Relaxed structures: P-3m1 Ba3MgNb2O9(01-11) on Pm-3m BaSnO3(100)

1 cell of Ba3MgNb2O9(01-11) on 3 of BaSnO3(100), with [2-1-10] along [011]; the film is strained by +1.2% and +1.1% in the plane and −0.5% along its normal. The learned potential PET-MAD placed the film on the substrate, for up to three pairs of terminations. DFT then relaxed up to 6 Å on each side of the interface, with the rest of the substrate held and the rest of the film rigid, and the same atoms of each slab alone.

The interface (30 Ba, 5 Mg, 10 Nb, 90 O and 15 Sn atoms), relaxed in r2SCAN+rVV10:
150
Lattice="4.1233 4.1233 0 -8.2465 4.1233 0 0 0 51.84" pbc="T T F"
O -2.065 2.06 6.504
O 2.059 2.06 6.504
O -2.065 6.183 6.504
Ba -8.245 4.122 6.628
Ba -4.122 4.122 6.628
Ba 0.001 4.122 6.628
Sn -2.063 2.059 8.543
Sn 2.06 2.059 8.543
Sn -2.063 6.183 8.543
O 0 2.06 8.564
O -6.184 4.122 8.564
O -2.061 4.122 8.564
O 2.062 4.122 8.564
O -4.123 6.183 8.564
O 0 6.183 8.564
O -2.063 2.062 10.614
O 2.061 2.062 10.614
Ba -4.126 4.12 10.643
Ba -0.002 4.12 10.643
Ba 4.121 4.12 10.643
O -2.063 6.185 10.614
O -4.123 2.062 12.677
Sn -2.062 2.062 12.677
O 0 2.062 12.677
Sn 2.062 2.062 12.677
O -6.185 4.123 12.677
O -2.062 4.123 12.677
O 2.062 4.123 12.677
O -4.123 6.185 12.677
Sn -2.062 6.185 12.677
Ba 0 0 14.739
O -2.062 2.062 14.739
O 2.062 2.062 14.739
Ba -4.123 4.123 14.739
Ba 0 4.123 14.739
O -2.062 6.185 14.739
O -4.123 2.062 16.8
Sn -2.062 2.062 16.8
O 0 2.062 16.8
Sn 2.062 2.062 16.8
O -6.185 4.123 16.8
O -2.062 4.123 16.8
O 2.062 4.123 16.8
O -4.123 6.185 16.8
Sn -2.062 6.185 16.8
Ba 0 0 18.862
O -2.062 2.062 18.862
O 2.062 2.062 18.862
Ba -4.123 4.123 18.862
Ba 0 4.123 18.862
O -2.062 6.185 18.862
O -4.124 2.062 20.923
Sn -2.06 2.061 20.917
O 0.001 2.062 20.91
Sn 2.061 2.064 20.92
O -6.184 4.124 20.925
O -2.06 4.125 20.922
O 2.061 4.123 20.911
O -4.122 6.186 20.925
Sn -2.061 6.185 20.926
O -2.048 2.05 22.967
O 2.048 2.077 22.975
Ba -4.125 4.126 22.985
Ba -0.004 4.128 22.973
O -2.059 6.184 22.991
Ba -4.117 8.241 22.978
O -4.105 2.062 25.034
Sn -2.055 2.057 25.018
Sn 2.055 2.07 25.034
O -6.184 4.139 25.034
O -2.06 4.107 25.035
O -4.137 6.185 25.034
O -0.003 2.065 25.058
O 2.063 4.128 25.057
Sn -2.059 6.184 25.058
O -2.049 2.05 27.116
O 2.042 2.084 27.116
Ba -4.131 4.133 27.08
Ba -0.027 4.154 27.085
O -2.055 6.182 27.069
Ba -4.08 8.207 27.094
O -4.019 2.048 29.138
Nb -2.098 2.102 29.104
O -0.013 2.059 29.124
O -2.045 4.022 29.136
O 2.067 4.138 29.124
O -6.196 4.215 29.134
O -4.212 6.198 29.134
Mg -2.053 6.179 29.092
Nb -6.136 6.14 29.162
O -2.054 2.058 31.136
O 2.036 2.091 31.085
Ba -4.124 4.129 31.138
Ba 0.006 4.121 31.143
Ba -4.109 8.238 31.137
O -2.036 6.162 31.2
Nb -2.103 6.231 33.115
Nb -2.004 2.006 33.22
O -0.075 2.061 33.162
O -6.157 4.037 33.172
O -2.055 4.12 33.168
O 2.051 4.202 33.163
Mg -6.177 6.181 33.168
O -4.032 6.18 33.174
O 0.009 6.179 33.169
O -2.066 2.073 35.139
Ba -4.113 4.115 35.195
Ba 0.009 4.118 35.193
O -2.05 6.179 35.195
Ba -4.111 8.236 35.197
O -6.157 6.161 35.251
Mg -2.048 2.051 37.222
O 0.097 2.051 37.229
Nb 2.026 2.102 37.169
O 2.095 4.031 37.227
O -6.173 4.115 37.222
O -2.066 4.196 37.217
O -4.108 6.173 37.223
O -0.069 6.178 37.217
Nb -1.999 6.123 37.274
Ba -4.109 4.112 39.247
O -6.168 6.173 39.25
O -2.06 6.19 39.193
Ba -4.107 8.232 39.25
O -2.028 2.032 39.306
Ba 0.018 4.106 39.252
Nb -2.087 2.091 41.19
O -4.008 2.03 41.279
O 0.01 2.045 41.277
O -2.027 4.012 41.277
O 2.082 4.117 41.277
O -6.179 4.195 41.268
Nb -6.112 6.115 41.342
O -4.192 6.18 41.267
Mg -2.043 6.169 41.267
O -2.037 2.042 43.322
O 2.06 2.065 43.258
O -2.018 6.143 43.328
Ba -4.114 4.117 43.408
Ba 0.037 4.091 43.394
Ba -4.09 8.216 43.405
Nb -1.998 2.004 45.219
Nb -2.073 6.201 45.189
O -0.107 2.059 45.327
O -6.138 3.974 45.306
O -2.038 4.09 45.311
O 2.065 4.233 45.325
O -3.971 6.143 45.304
Mg -6.162 6.168 45.308
O 0.035 6.164 45.307

The strained slab of P-3m1 Ba3MgNb2O9(01-11) alone (15 Ba, 5 Mg, 10 Nb and 45 O atoms), relaxed in r2SCAN+rVV10:
75
Lattice="4.1233 4.1233 0 -8.2465 4.1233 0 0 0 32" pbc="T T F"
O -2.096 6.136 6.847
O -2.065 2.082 6.952
O 2.058 2.086 6.974
Ba -0.116 4.251 7.022
Ba -3.964 8.1 7.024
Ba -4.093 4.172 7.054
O -4.027 2.051 8.937
Nb -2.078 2.086 8.87
O -0.012 2.059 8.921
O 2.07 4.146 8.924
O -6.187 4.204 8.935
Nb -6.147 6.155 8.937
Mg -2.04 6.18 8.916
O -2.038 4.033 8.953
O -4.197 6.203 8.953
O 2.028 2.099 10.902
O -2.054 2.06 10.973
Ba -8.238 4.124 10.992
Ba -4.122 4.13 10.982
Ba 0.015 4.116 10.999
O -2.033 6.169 11.025
Nb -2.103 6.235 12.94
Nb -2.004 2.01 13.045
O -4.114 2.06 12.994
O -0.075 2.065 12.988
O -6.157 4.041 12.998
O -2.055 4.125 12.993
O 2.051 4.206 12.988
Mg -6.177 6.185 12.993
O -4.032 6.184 13
O -2.066 2.077 14.964
Ba -8.234 4.117 15.023
Ba -4.113 4.119 15.021
Ba 0.009 4.122 15.018
O -2.05 6.183 15.021
O -6.157 6.165 15.076
Mg -2.048 2.056 17.048
Nb 2.026 2.106 16.995
O -6.173 4.119 17.048
O -2.066 4.2 17.043
O -4.108 6.178 17.049
O -0.069 6.183 17.043
O 0.098 2.055 17.054
O 2.095 4.035 17.052
Nb -1.998 6.128 17.1
O -2.06 6.195 19.019
O -2.028 2.036 19.131
Ba -4.108 4.116 19.073
Ba 0.018 4.111 19.078
O -6.167 6.178 19.075
Ba -4.107 8.236 19.076
Nb -2.087 2.095 21.015
O -4.008 2.035 21.105
O 0.011 2.049 21.102
O -2.027 4.016 21.102
O 2.082 4.122 21.102
O -6.179 4.2 21.093
O -4.192 6.184 21.093
Mg -2.043 6.173 21.093
Nb -6.112 6.12 21.167
O -2.037 2.047 23.147
O 2.061 2.069 23.083
Ba -4.114 4.121 23.234
Ba 0.037 4.095 23.22
O -2.018 6.147 23.154
Ba -4.09 8.22 23.231
Nb -1.998 2.008 25.045
Nb -2.073 6.205 25.014
O -4.088 2.046 25.132
O -6.138 3.978 25.132
O -2.037 4.094 25.136
O -3.971 6.147 25.13
Mg -6.162 6.172 25.134
O -0.107 2.064 25.153
O 2.066 4.238 25.151

The interface (30 Ba, 5 Mg, 10 Nb, 90 O and 15 Sn atoms), relaxed in r2SCAN+rVV10:
150
Lattice="4.1233 4.1233 0 -8.2465 4.1233 0 0 0 53.76" pbc="T T F"
O -0.001 2.059 7.448
O -6.182 4.122 7.447
O -2.059 4.122 7.447
O 2.064 4.122 7.447
O -4.124 6.182 7.448
O -0.001 6.182 7.448
Sn -2.063 2.06 7.466
Sn 2.06 2.06 7.466
Sn -2.063 6.184 7.466
Ba -4.125 4.12 9.439
Ba -0.002 4.12 9.439
Ba -4.125 8.243 9.439
O -2.062 2.061 9.492
O 2.062 2.061 9.492
O -2.062 6.184 9.492
O -4.123 2.061 11.548
O 0.001 2.061 11.548
O -6.183 4.122 11.549
O -2.059 4.122 11.549
O 2.064 4.122 11.549
O -4.122 6.184 11.548
Sn -2.061 2.06 11.554
Sn -6.184 6.183 11.554
Sn -2.061 6.183 11.554
Ba 0 0 13.609
O -2.062 2.062 13.609
O 2.062 2.062 13.609
Ba -4.123 4.123 13.609
Ba 0 4.123 13.609
O -2.062 6.185 13.609
O -4.123 2.062 15.67
Sn -2.062 2.062 15.67
O 0 2.062 15.67
Sn 2.062 2.062 15.67
O -6.185 4.123 15.67
O -2.062 4.123 15.67
O 2.062 4.123 15.67
O -4.123 6.185 15.67
Sn -2.062 6.185 15.67
Ba 0 0 17.732
O -2.062 2.062 17.732
O 2.062 2.062 17.732
Ba -4.123 4.123 17.732
Ba 0 4.123 17.732
O -2.062 6.185 17.732
O -4.123 2.062 19.794
Sn -2.062 2.062 19.794
O 0 2.062 19.794
Sn 2.062 2.062 19.794
O -6.185 4.123 19.794
O -2.062 4.123 19.794
O 2.062 4.123 19.794
O -4.123 6.185 19.794
Sn -2.062 6.185 19.794
O -2.072 2.073 21.849
Ba -4.128 4.128 21.846
Ba 0.006 4.117 21.85
O -2.052 6.176 21.843
Ba -0.002 0.002 21.858
O -6.184 6.185 21.863
O -4.126 2.063 23.929
Sn -2.068 2.069 23.907
O -0.014 2.062 23.907
O -6.184 4.108 23.908
O -2.062 4.127 23.929
O 2.063 4.138 23.907
Sn -6.183 6.184 23.931
O -4.106 6.185 23.908
Sn -2.056 6.18 23.893
O -6.18 6.182 25.942
Ba -0.009 0.009 25.952
O -2.08 2.082 25.989
Ba 0.041 4.083 25.967
Ba -4.153 4.154 25.959
O -2.048 6.173 25.99
Nb -2.016 2.016 28.035
O -0.09 2.075 28.009
O -6.169 4.022 28.009
O -2.056 4.138 27.996
O 2.049 4.215 28.009
Mg -6.178 6.178 27.963
O -4.02 6.171 28.009
Nb -2.1 6.225 27.982
O -0.011 6.184 27.995
Ba -0.001 0.005 30.007
O -2.09 2.093 29.96
Ba -4.117 4.12 30.016
Ba 0.007 4.116 30.009
O -2.053 6.178 30.006
O -6.158 6.159 30.072
O 0.093 2.045 32.045
Mg -2.057 2.06 32.036
Nb 2.02 2.108 31.984
O 2.081 4.033 32.043
O -6.178 4.114 32.041
O -2.069 4.208 32.041
O -4.113 6.181 32.041
O -0.082 6.192 32.04
Nb -2.008 6.135 32.105
O -2.068 6.197 34.011
O -2.036 2.038 34.123
Ba -4.116 4.119 34.065
Ba 0.011 4.113 34.07
O -6.175 6.18 34.068
Ba -4.115 8.239 34.068
Nb -2.099 2.102 36.042
O -4.027 2.051 36.101
O 0.014 2.051 36.096
O -2.03 4.031 36.099
O 2.072 4.115 36.095
O -6.191 4.196 36.09
Nb -6.123 6.124 36.147
O -4.194 6.179 36.089
Mg -2.049 6.175 36.095
O -2.046 2.05 38.122
O 2.061 2.068 38.066
Ba -4.107 4.107 38.125
Ba 0.015 4.109 38.123
Ba -4.11 8.236 38.12
O -2.03 6.156 38.178
O -0.065 2.05 40.144
O -2.045 4.109 40.15
O 2.061 4.191 40.145
Mg -6.167 6.169 40.15
Nb -2.093 6.22 40.096
Nb -1.994 1.995 40.202
O -6.147 4.026 40.154
O -4.022 6.168 40.156
O 0.019 6.168 40.151
O -2.06 2.062 42.118
Ba -4.112 4.117 42.149
Ba 0.026 4.1 42.166
O -6.131 6.132 42.241
O -2.043 6.167 42.168
Ba -4.102 8.229 42.16
O 0.099 2.032 44.209
Mg -2.052 2.055 44.227
Nb 2.053 2.075 44.209
O 2.091 4.026 44.21
O -6.17 4.085 44.218
O -2.057 4.196 44.21
O -4.086 6.168 44.221
O -0.07 6.178 44.21
Nb -2.022 6.149 44.276
Ba -0.139 0.149 46.135
Ba -3.965 3.971 46.134
Ba 0.036 4.093 46.092
O -6.157 6.15 46.174
O -2.03 6.155 46.194
O -2.048 2.046 46.3

The strained slab of P-3m1 Ba3MgNb2O9(01-11) alone (15 Ba, 5 Mg, 10 Nb and 45 O atoms), relaxed in r2SCAN+rVV10:
75
Lattice="4.1233 4.1233 0 -8.2465 4.1233 0 0 0 32" pbc="T T F"
O -6.164 3.996 6.849
O -4.133 2.067 6.858
O -0.127 2.09 6.877
Mg 2.065 2.065 6.881
O -2.059 4.141 6.857
O 2.04 4.257 6.878
O -3.989 6.172 6.85
Nb -2.028 2.034 6.991
Nb -2.096 6.226 6.954
Ba -0.005 0.013 8.769
O -2.087 2.095 8.845
Ba -4.136 4.143 8.784
Ba 0.017 4.113 8.771
O -2.059 6.19 8.847
O -6.155 6.161 8.92
Nb 2.014 2.116 10.837
O 0.095 2.05 10.903
Mg -2.059 2.065 10.911
O 2.08 4.036 10.901
O -6.179 4.114 10.894
O -2.072 4.221 10.89
O -4.107 6.187 10.894
O -0.09 6.2 10.889
Nb -2.013 6.143 10.985
Ba -8.238 4.12 12.924
Ba -4.117 4.123 12.921
Ba 0.01 4.117 12.926
O -6.176 6.184 12.923
O -2.068 6.201 12.867
O -2.036 2.043 12.979
Nb -2.1 2.107 14.898
O -6.192 4.201 14.946
O -4.195 6.184 14.945
O -4.028 2.056 14.957
O 0.013 2.056 14.951
O -2.03 4.036 14.955
O 2.072 4.12 14.951
Nb -6.124 6.129 15.003
Mg -2.05 6.18 14.951
O 2.061 2.072 16.922
O -2.046 2.055 16.978
Ba -8.234 4.117 16.976
Ba -4.107 4.112 16.98
Ba 0.014 4.114 16.978
O -2.03 6.16 17.034
O -0.065 2.054 19
O -6.148 4.03 19.01
O -2.046 4.114 19.005
O 2.061 4.195 19
Mg -6.167 6.174 19.005
O -4.022 6.173 19.012
Nb -2.094 6.224 18.952
O 0.019 6.173 19.006
Nb -1.995 2 19.058
O -2.061 2.066 20.974
Ba -4.113 4.122 21.005
Ba 0.025 4.105 21.022
O -2.044 6.172 21.023
Ba -4.103 8.234 21.016
O -6.131 6.137 21.097
O 0.099 2.037 23.064
Mg -2.053 2.059 23.082
Nb 2.052 2.08 23.064
O 2.09 4.031 23.066
O -6.171 4.089 23.074
O -2.058 4.201 23.066
O -4.086 6.173 23.076
Nb -2.022 6.154 23.132
O -0.071 6.183 23.066
Ba 0.036 4.097 24.948
Ba -0.14 0.154 24.991
Ba -3.966 3.976 24.99
O -6.157 6.154 25.03
O -2.03 6.159 25.05
O -2.049 2.05 25.156

The interface (30 Ba, 5 Mg, 10 Nb, 90 O and 15 Sn atoms), relaxed in r2SCAN+rVV10:
150
Lattice="4.1233 4.1233 0 -8.2465 4.1233 0 0 0 53.76" pbc="T T F"
O -2.065 2.06 7.306
O 2.059 2.06 7.306
O -2.065 6.183 7.306
Ba -8.245 4.122 7.43
Ba -4.122 4.122 7.43
Ba 0.001 4.122 7.43
Sn -2.063 2.059 9.345
Sn 2.06 2.059 9.345
Sn -2.063 6.183 9.345
O 0 2.06 9.366
O -6.184 4.122 9.367
O -2.061 4.122 9.367
O 2.062 4.122 9.367
O -4.123 6.183 9.366
O 0 6.183 9.366
O -2.063 2.062 11.416
O 2.061 2.062 11.416
Ba -4.126 4.12 11.445
Ba -0.002 4.12 11.445
Ba 4.121 4.12 11.445
O -2.063 6.185 11.416
O -4.123 2.062 13.479
Sn -2.062 2.062 13.479
O 0 2.062 13.479
Sn 2.062 2.062 13.479
O -6.185 4.123 13.479
O -2.062 4.123 13.479
O 2.062 4.123 13.479
O -4.123 6.185 13.479
Sn -2.062 6.185 13.479
Ba 0 0 15.541
O -2.062 2.062 15.541
O 2.062 2.062 15.541
Ba -4.123 4.123 15.541
Ba 0 4.123 15.541
O -2.062 6.185 15.541
O -4.123 2.062 17.602
Sn -2.062 2.062 17.602
O 0 2.062 17.602
Sn 2.062 2.062 17.602
O -6.185 4.123 17.602
O -2.062 4.123 17.602
O 2.062 4.123 17.602
O -4.123 6.185 17.602
Sn -2.062 6.185 17.602
Ba 0 0 19.664
O -2.062 2.062 19.664
O 2.062 2.062 19.664
Ba -4.123 4.123 19.664
Ba 0 4.123 19.664
O -2.062 6.185 19.664
O -4.123 2.064 21.701
Sn -2.063 2.063 21.716
O 0 2.06 21.701
Sn 2.06 2.063 21.724
O -2.058 4.124 21.741
O 2.06 4.125 21.743
O -4.123 6.186 21.701
Sn -2.06 6.185 21.721
O -6.184 4.124 21.752
O -2.06 2.063 23.773
O 2.066 2.075 23.789
Ba -4.125 4.139 23.803
Ba -0.004 4.119 23.8
O -2.063 6.173 23.782
Ba -4.127 8.238 23.796
O -0.011 2.042 25.613
O -4.116 2.067 25.605
O -4.116 6.199 25.634
Sn -2.072 2.05 25.802
Sn -6.199 6.145 25.837
Sn -2.062 6.242 25.824
O -6.131 4.131 26.075
O -2.019 4.125 26.093
O 2.044 4.112 26.098
O -2.018 2.036 27.936
O 2.112 2.135 27.964
O -1.971 6.125 27.951
Mg -5.989 4.124 28.134
Nb 2.247 4.094 28.208
Nb -1.977 4.175 28.166
O -0.008 4.09 28.349
O 4.078 4.135 28.322
O -3.87 4.109 28.38
Ba -4.025 2.067 30.131
Ba 0.127 2.067 30.13
O 2.09 4.128 30.106
Ba -4.011 6.181 30.127
O -6.077 4.095 30.209
O -1.951 4.152 30.168
Nb -6.131 4.171 32.129
O -1.975 2.151 32.152
O -8.059 4.109 32.202
O -4.028 4.119 32.203
O 0.015 4.129 32.216
Mg 2.16 4.122 32.19
O -6.073 6.097 32.172
O -1.963 6.175 32.174
Nb -1.908 4.077 32.255
Ba -4.024 2.058 34.211
Ba 0.102 2.053 34.215
O -6.083 4.12 34.213
O -1.976 4.137 34.157
Ba -4.023 6.178 34.213
O 2.179 4.102 34.269
O -1.938 1.971 36.245
O -8.141 4.114 36.241
O -4.102 4.119 36.235
Mg -1.958 4.115 36.24
O 0.187 4.114 36.247
Nb 2.116 4.166 36.187
O -6.083 6.178 36.24
O -1.976 6.26 36.235
Nb -6.032 4.064 36.292
O -6.093 4.131 38.211
Ba -4.015 2.047 38.27
Ba 0.106 2.049 38.268
O -1.938 4.096 38.324
O 2.169 4.114 38.268
Ba -4.019 6.176 38.265
Nb -2.002 4.16 40.242
O -1.954 2.049 40.295
O -8.22 4.113 40.29
Mg -6.075 4.109 40.295
O -3.93 4.109 40.302
O 0.111 4.108 40.296
Nb 2.22 4.058 40.347
O -1.932 6.089 40.299
O -6.094 6.254 40.29
Ba 0.118 2.04 42.312
Ba -4.02 2.057 42.295
O -1.952 4.107 42.313
O 2.154 4.125 42.263
Ba -4.011 6.169 42.305
O -6.039 4.072 42.386
O -1.966 2.136 44.355
O -8.056 4.095 44.354
Nb -6.103 4.139 44.354
O -3.994 4.108 44.366
Nb -1.93 4.089 44.422
O 0.021 4.118 44.355
Mg 2.162 4.118 44.372
O -6.064 6.089 44.356
O -1.955 6.148 44.364
Ba 0.128 2.033 46.237
O -6.065 4.09 46.32
O -1.938 4.095 46.339
Ba 0.25 6.034 46.279
Ba -4.171 6.335 46.281
O 2.166 4.109 46.446
